Relaxed structures from a DFT study of the reaction Bi (adatom) + Si (top layer) → Bi (top layer) + Si (adatom) (incorporation of an adatom) on clean Si(001)-2×1, strained by −1.5% in its plane

They can include metastable forms and reference structures, such as a clean host or a free molecule. Learned potentials proposed many of the starting structures, and made any amorphous part.

A slab (BiH32Si112, net moment 1 μB), relaxed in r2SCAN+rVV10 with the first 64 atoms held:
145
Lattice="15.1441 0 0 0 15.1441 0 0 0 25" pbc="T T F"
H 1.893 0.771 6
H 5.679 0.771 6
H 9.465 0.771 6
H 13.251 0.771 6
H 1.893 3.015 6
H 5.679 3.015 6
H 9.465 3.015 6
H 13.251 3.015 6
H 1.893 4.557 6
H 5.679 4.557 6
H 9.465 4.557 6
H 13.251 4.557 6
H 1.893 6.801 6
H 5.679 6.801 6
H 9.465 6.801 6
H 13.251 6.801 6
H 1.893 8.343 6
H 5.679 8.343 6
H 9.465 8.343 6
H 13.251 8.343 6
H 1.893 10.587 6
H 5.679 10.587 6
H 9.465 10.587 6
H 13.251 10.587 6
H 1.893 12.129 6
H 5.679 12.129 6
H 9.465 12.129 6
H 13.251 12.129 6
H 1.893 14.373 6
H 5.679 14.373 6
H 9.465 14.373 6
H 13.251 14.373 6
Si 1.893 1.893 6.98
Si 5.679 1.893 6.98
Si 9.465 1.893 6.98
Si 13.251 1.893 6.98
Si 1.893 5.679 6.98
Si 5.679 5.679 6.98
Si 9.465 5.679 6.98
Si 13.251 5.679 6.98
Si 1.893 9.465 6.98
Si 5.679 9.465 6.98
Si 9.465 9.465 6.98
Si 13.251 9.465 6.98
Si 1.893 13.251 6.98
Si 5.679 13.251 6.98
Si 9.465 13.251 6.98
Si 13.251 13.251 6.98
Si 0 1.893 8.354
Si 3.786 1.893 8.354
Si 7.572 1.893 8.354
Si 11.358 1.893 8.354
Si 0 5.679 8.354
Si 3.786 5.679 8.354
Si 7.572 5.679 8.354
Si 11.358 5.679 8.354
Si 0 9.465 8.354
Si 3.786 9.465 8.354
Si 7.572 9.465 8.354
Si 11.358 9.465 8.354
Si 0 13.251 8.354
Si 3.786 13.251 8.354
Si 7.572 13.251 8.354
Si 11.358 13.251 8.354
Si 3.804 -0.001 9.726
Si 7.506 0.001 9.722
Si 11.38 0.004 9.718
Si 15.083 0 9.724
Si 3.843 3.782 9.719
Si 7.561 3.786 9.731
Si 11.408 3.787 9.735
Si 15.122 3.784 9.725
Si 3.806 7.569 9.719
Si 7.529 7.576 9.736
Si 11.379 7.576 9.729
Si 15.092 7.568 9.717
Si 3.847 11.36 9.723
Si 7.553 11.356 9.728
Si 11.401 11.356 9.734
Si 15.127 11.361 9.723
Si 9.443 0.019 10.985
Si 1.917 3.783 10.999
Si 9.487 3.817 11.037
Si 1.872 7.568 10.999
Si 9.457 7.608 11.033
Si 9.475 11.346 11.032
Si 1.92 11.359 11.001
Si 1.865 15.142 11.002
Si 13.222 0.001 11.189
Si 5.701 3.768 11.178
Si 13.275 3.778 11.192
Si 5.653 7.558 11.177
Si 13.24 7.552 11.175
Si 5.703 11.358 11.19
Si 13.275 11.36 11.181
Si 5.65 15.137 11.196
Si 1.889 1.891 12.346
Si 1.894 5.676 12.345
Si 1.901 9.463 12.34
Si 1.893 13.25 12.35
Si 9.428 13.271 12.318
Si 9.453 1.9 12.359
Si 9.492 5.726 12.376
Si 9.472 9.48 12.421
Si 5.677 1.886 12.614
Si 13.245 1.886 12.617
Si 5.662 5.657 12.584
Si 13.251 5.667 12.608
Si 5.659 9.448 12.585
Si 13.294 9.454 12.566
Si 5.688 13.249 12.622
Si 13.256 13.25 12.606
Si 7.651 5.706 13.838
Si 11.231 13.239 13.84
Si 0.093 1.776 13.891
Si 7.653 1.753 13.913
Si 3.685 1.998 13.888
Si 11.255 2.001 13.902
Si 3.69 5.555 13.886
Si 11.269 5.606 13.893
Si 0.096 5.786 13.883
Si 0.109 9.342 13.878
Si 7.631 9.48 13.865
Si 11.339 9.461 13.857
Si 3.691 9.57 13.882
Si 3.693 13.134 13.892
Si 0.095 13.361 13.895
Si 7.7 13.388 13.877
Si 8.581 3.742 14.598
Si 0.988 3.782 14.627
Si 2.799 7.563 14.619
Si 0.989 11.351 14.623
Si 2.794 15.137 14.632
Si 10.291 0.041 14.661
Si 8.154 11.42 15.034
Si 10.852 7.557 15.093
Si 10.732 11.338 15.109
Si 3.203 3.778 15.389
Si 10.783 3.8 15.359
Si 0.585 7.565 15.382
Si 3.205 11.35 15.384
Si 0.577 15.142 15.392
Si 8.084 15.133 15.432
Bi 8.204 7.6 15.741
Si 9.359 10.483 16.74

A slab (BiH32Si112, net moment 1 μB), relaxed in r2SCAN+rVV10 with the first 64 atoms held:
145
Lattice="15.1441 0 0 0 15.1441 0 0 0 25" pbc="T T F"
H 1.893 0.771 6
H 5.679 0.771 6
H 9.465 0.771 6
H 13.251 0.771 6
H 1.893 3.015 6
H 5.679 3.015 6
H 9.465 3.015 6
H 13.251 3.015 6
H 1.893 4.557 6
H 5.679 4.557 6
H 9.465 4.557 6
H 13.251 4.557 6
H 1.893 6.801 6
H 5.679 6.801 6
H 9.465 6.801 6
H 13.251 6.801 6
H 1.893 8.343 6
H 5.679 8.343 6
H 9.465 8.343 6
H 13.251 8.343 6
H 1.893 10.587 6
H 5.679 10.587 6
H 9.465 10.587 6
H 13.251 10.587 6
H 1.893 12.129 6
H 5.679 12.129 6
H 9.465 12.129 6
H 13.251 12.129 6
H 1.893 14.373 6
H 5.679 14.373 6
H 9.465 14.373 6
H 13.251 14.373 6
Si 1.893 1.893 6.98
Si 5.679 1.893 6.98
Si 9.465 1.893 6.98
Si 13.251 1.893 6.98
Si 1.893 5.679 6.98
Si 5.679 5.679 6.98
Si 9.465 5.679 6.98
Si 13.251 5.679 6.98
Si 1.893 9.465 6.98
Si 5.679 9.465 6.98
Si 9.465 9.465 6.98
Si 13.251 9.465 6.98
Si 1.893 13.251 6.98
Si 5.679 13.251 6.98
Si 9.465 13.251 6.98
Si 13.251 13.251 6.98
Si 0 1.893 8.354
Si 3.786 1.893 8.354
Si 7.572 1.893 8.354
Si 11.358 1.893 8.354
Si 0 5.679 8.354
Si 3.786 5.679 8.354
Si 7.572 5.679 8.354
Si 11.358 5.679 8.354
Si 0 9.465 8.354
Si 3.786 9.465 8.354
Si 7.572 9.465 8.354
Si 11.358 9.465 8.354
Si 0 13.251 8.354
Si 3.786 13.251 8.354
Si 7.572 13.251 8.354
Si 11.358 13.251 8.354
Si 3.842 0 9.722
Si 11.42 0 9.722
Si 15.12 0.001 9.728
Si 3.807 3.784 9.724
Si 7.528 3.789 9.734
Si 11.375 3.788 9.73
Si 15.086 3.783 9.721
Si 3.845 7.576 9.718
Si 7.558 7.569 9.733
Si 11.406 7.568 9.732
Si 15.129 7.575 9.719
Si 3.807 11.361 9.724
Si 7.521 11.356 9.734
Si 11.371 11.358 9.729
Si 15.086 11.36 9.722
Si 7.545 15.141 9.716
Si 1.915 0.002 11.002
Si 1.869 3.785 11.001
Si 9.451 3.805 11.035
Si 9.487 7.544 11.037
Si 1.92 7.576 10.998
Si 9.446 11.334 11.031
Si 1.868 11.361 11
Si 9.482 15.134 10.981
Si 5.701 0 11.184
Si 13.272 0.004 11.2
Si 5.658 3.79 11.186
Si 13.231 3.778 11.185
Si 5.697 7.59 11.18
Si 13.28 7.583 11.175
Si 5.652 11.365 11.19
Si 13.226 11.37 11.183
Si 1.889 1.893 12.349
Si 9.491 1.878 12.319
Si 1.896 5.681 12.34
Si 1.895 9.468 12.345
Si 1.892 13.253 12.346
Si 9.471 13.252 12.347
Si 9.463 5.673 12.425
Si 9.436 9.432 12.378
Si 5.667 1.892 12.601
Si 13.235 1.895 12.626
Si 5.656 5.694 12.582
Si 13.285 5.688 12.573
Si 5.681 9.479 12.61
Si 13.267 9.477 12.59
Si 5.676 13.261 12.61
Si 13.247 13.252 12.616
Si 7.686 1.89 13.84
Si 3.686 1.781 13.893
Si 11.217 1.771 13.877
Si 0.089 2.009 13.891
Si 0.104 5.569 13.88
Si 7.62 5.659 13.865
Si 11.324 5.671 13.865
Si 3.688 5.8 13.88
Si 3.692 9.36 13.883
Si 11.283 9.411 13.868
Si 0.099 9.585 13.887
Si 7.664 9.554 13.878
Si 0.096 13.143 13.888
Si 7.669 13.157 13.885
Si 3.688 13.369 13.89
Si 11.26 13.366 13.902
Si 0.986 0.005 14.63
Si 2.801 3.793 14.624
Si 0.989 7.577 14.624
Si 2.797 11.362 14.627
Si 10.324 11.378 14.631
Si 8.634 15.101 14.65
Si 10.766 3.744 15.057
Si 8.207 3.775 15.097
Si 10.724 7.535 15.138
Si 8.111 11.359 15.341
Si 3.201 0.002 15.392
Si 10.839 0.003 15.421
Si 0.585 3.792 15.384
Si 3.206 7.579 15.382
Si 0.582 11.363 15.388
Bi 8.045 7.591 15.691
Si 9.536 4.656 16.765
